Relaxed surfaces of CdSiGa2P4 (I-42m)

Miller indices refer to the conventional cell with roughly a = 5.6 Å, c = 10.8 Å. A slab's termination, or an adsorbate's site, needn't be the most stable one. Unless it was free, the lattice is the bulk crystal's, which may come from another functional.

A (102) slab with H added as an adsorbate (4 Cd, 8 Ga, 1 H, 16 P and 4 Si atoms, net moment 1 μB), relaxed in r2SCAN with the first 16 atoms held:
33
Lattice="5.5603 0 0 0 15.4599 0 0 0 20.3657" pbc="T T F"
P 1.679 7.611 5.658
P 1.165 3.842 5.779
P 1.467 11.246 5.939
P 1.251 15.055 5.92
Cd 2.527 1.786 6.316
Ga 2.501 5.548 6.484
Si 2.524 9.397 6.531
Ga 2.535 13.261 6.575
Cd 0.119 7.448 7.75
Ga 0.217 3.575 7.912
Ga 0.046 11.35 7.85
Si 0.16 15.195 7.852
P 4.429 1.591 7.988
P 4.159 9.481 7.996
P 4.386 13.34 7.963
P 4.191 5.412 8.098
P 1.427 15.255 9.752
Ga 3.001 1.635 9.937
P 1.644 3.602 9.878
P 1.599 7.326 9.914
P 1.356 11.132 9.862
Si 2.927 5.47 10.01
Ga 2.863 9.319 10.029
Cd 2.846 13.164 10.052
Ga 5.315 7.377 11.331
Ga 5.34 15.27 11.379
Cd 5.305 3.442 11.547
Si 0.113 11.034 11.693
P 4.647 13.048 11.886
P 4.006 5.585 11.951
P 4.232 9.355 11.968
P 3.918 1.389 12.11
H 4.007 13.04 13.144

A (102) slab with H added as an adsorbate (4 Cd, 8 Ga, 1 H, 16 P and 4 Si atoms, net moment 1 μB), relaxed in r2SCAN with the first 16 atoms held:
33
Lattice="5.5603 0 0 0 15.4599 0 0 0 20.3657" pbc="T T F"
P 1.679 7.611 5.658
P 1.165 3.842 5.779
P 1.467 11.246 5.939
P 1.251 15.055 5.92
Cd 2.527 1.786 6.316
Ga 2.501 5.548 6.484
Si 2.524 9.397 6.531
Ga 2.535 13.261 6.575
Cd 0.119 7.448 7.75
Ga 0.217 3.575 7.912
Ga 0.046 11.35 7.85
Si 0.16 15.195 7.852
P 4.429 1.591 7.988
P 4.159 9.481 7.996
P 4.386 13.34 7.963
P 4.191 5.412 8.098
P 1.437 15.172 9.757
Ga 2.939 1.578 9.888
P 1.673 3.603 9.86
P 1.594 7.34 9.913
P 1.335 11.162 9.851
Si 2.932 5.498 10.002
Ga 2.844 9.36 10.039
Cd 2.958 13.096 10.149
Ga 5.303 7.447 11.324
Ga 5.339 14.817 11.383
Cd 5.379 3.654 11.549
Si 0.082 11.142 11.716
P 4.283 1.37 11.805
P 4.227 9.398 11.939
P 3.972 5.653 11.972
P 4.414 12.958 12.255
H 1.088 10.95 12.797

A (102) slab with H added as an adsorbate (4 Cd, 8 Ga, 1 H, 16 P and 4 Si atoms, net moment 1 μB), relaxed in r2SCAN with the first 16 atoms held:
33
Lattice="5.5603 0 0 0 15.4599 0 0 0 20.3657" pbc="T T F"
P 1.679 7.611 5.658
P 1.165 3.842 5.779
P 1.467 11.246 5.939
P 1.251 15.055 5.92
Cd 2.527 1.786 6.316
Ga 2.501 5.548 6.484
Si 2.524 9.397 6.531
Ga 2.535 13.261 6.575
Cd 0.119 7.448 7.75
Ga 0.217 3.575 7.912
Ga 0.046 11.35 7.85
Si 0.16 15.195 7.852
P 4.429 1.591 7.988
P 4.159 9.481 7.996
P 4.386 13.34 7.963
P 4.191 5.412 8.098
Ga 2.918 1.589 9.849
P 1.427 15.175 9.757
P 1.661 3.61 9.871
P 1.584 7.334 9.914
P 1.347 11.173 9.864
Si 2.927 5.497 9.999
Ga 2.837 9.349 10.039
Cd 2.97 13.116 10.145
Ga 5.298 7.45 11.327
Ga 5.352 14.821 11.376
Cd 5.375 3.665 11.555
Si 0.036 11.157 11.668
P 4.262 1.375 11.8
P 4.231 9.406 11.946
P 3.962 5.659 11.974
P 4.436 12.971 12.275
H 3.327 1.198 12.847

A (102) slab with H added as an adsorbate (4 Cd, 8 Ga, 1 H, 16 P and 4 Si atoms, net moment 1 μB), relaxed in r2SCAN with the first 16 atoms held:
33
Lattice="5.5603 0 0 0 15.4599 0 0 0 20.3657" pbc="T T F"
P 1.679 7.611 5.658
P 1.165 3.842 5.779
P 1.467 11.246 5.939
P 1.251 15.055 5.92
Cd 2.527 1.786 6.316
Ga 2.501 5.548 6.484
Si 2.524 9.397 6.531
Ga 2.535 13.261 6.575
Cd 0.119 7.448 7.75
Ga 0.217 3.575 7.912
Ga 0.046 11.35 7.85
Si 0.16 15.195 7.852
P 4.429 1.591 7.988
P 4.159 9.481 7.996
P 4.386 13.34 7.963
P 4.191 5.412 8.098
P 1.427 15.159 9.762
Ga 2.947 1.552 9.891
P 1.692 3.605 9.857
P 1.571 7.337 9.918
P 1.339 11.171 9.862
Si 2.922 5.505 9.986
Ga 2.83 9.353 10.036
Cd 2.967 13.115 10.141
H 5.312 1.78 10.975
Ga 5.279 7.484 11.329
Ga 5.319 14.829 11.379
Cd 5.482 3.909 11.574
Si 0.028 11.171 11.664
P 4.261 1.41 11.879
P 4.218 9.429 11.949
P 3.902 5.718 11.997
P 4.417 12.966 12.273

A (102) slab with H added as an adsorbate (4 Cd, 8 Ga, 1 H, 16 P and 4 Si atoms, net moment 1 μB), relaxed in r2SCAN with the first 16 atoms held:
33
Lattice="5.5603 0 0 0 15.4599 0 0 0 20.3657" pbc="T T F"
P 1.679 7.611 5.658
P 1.165 3.842 5.779
P 1.467 11.246 5.939
P 1.251 15.055 5.92
Cd 2.527 1.786 6.316
Ga 2.501 5.548 6.484
Si 2.524 9.397 6.531
Ga 2.535 13.261 6.575
Cd 0.119 7.448 7.75
Ga 0.217 3.575 7.912
Ga 0.046 11.35 7.85
Si 0.16 15.195 7.852
P 4.429 1.591 7.988
P 4.159 9.481 7.996
P 4.386 13.34 7.963
P 4.191 5.412 8.098
P 1.405 15.233 9.768
Ga 2.988 1.604 9.946
P 1.654 3.618 9.876
P 1.553 7.334 9.913
P 1.372 11.142 9.875
Si 2.897 5.524 9.965
Ga 2.864 9.271 10.027
Cd 2.883 13.176 10.111
Si 5.291 11.23 11.346
Ga 5.265 15.049 11.369
Cd 5.362 3.215 11.572
P 4.321 5.565 11.686
Ga 0.12 7.534 11.836
P 4.222 9.421 11.951
P 3.908 1.282 12.093
P 4.444 13.027 12.204
H 0.936 7.412 13.151

A (102) slab (4 Cd, 8 Ga, 16 P and 4 Si atoms), relaxed in r2SCAN with the first 16 atoms held:
32
Lattice="5.5603 0 0 0 15.4599 0 0 0 20.3657" pbc="T T F"
P 1.679 7.611 5.658
P 1.165 3.842 5.779
P 1.467 11.246 5.939
P 1.251 15.055 5.92
Cd 2.527 1.786 6.316
Ga 2.501 5.548 6.484
Si 2.524 9.397 6.531
Ga 2.535 13.261 6.575
Cd 0.119 7.448 7.75
Ga 0.217 3.575 7.912
Ga 0.046 11.35 7.85
Si 0.16 15.195 7.852
P 4.429 1.591 7.988
P 4.159 9.481 7.996
P 4.386 13.34 7.963
P 4.191 5.412 8.098
P 1.413 15.239 9.767
P 1.648 3.601 9.877
P 1.606 7.312 9.903
P 1.378 11.173 9.868
Ga 2.997 1.619 9.954
Si 2.941 5.457 10.014
Ga 2.825 9.303 10.016
Cd 2.904 13.203 10.119
Ga 5.315 7.391 11.29
Si 5.303 11.257 11.335
Ga 5.283 15.105 11.383
Cd 5.31 3.408 11.553
P 4.032 5.598 11.945
P 4.248 9.407 11.925
P 3.947 1.352 12.086
P 4.46 13.042 12.21
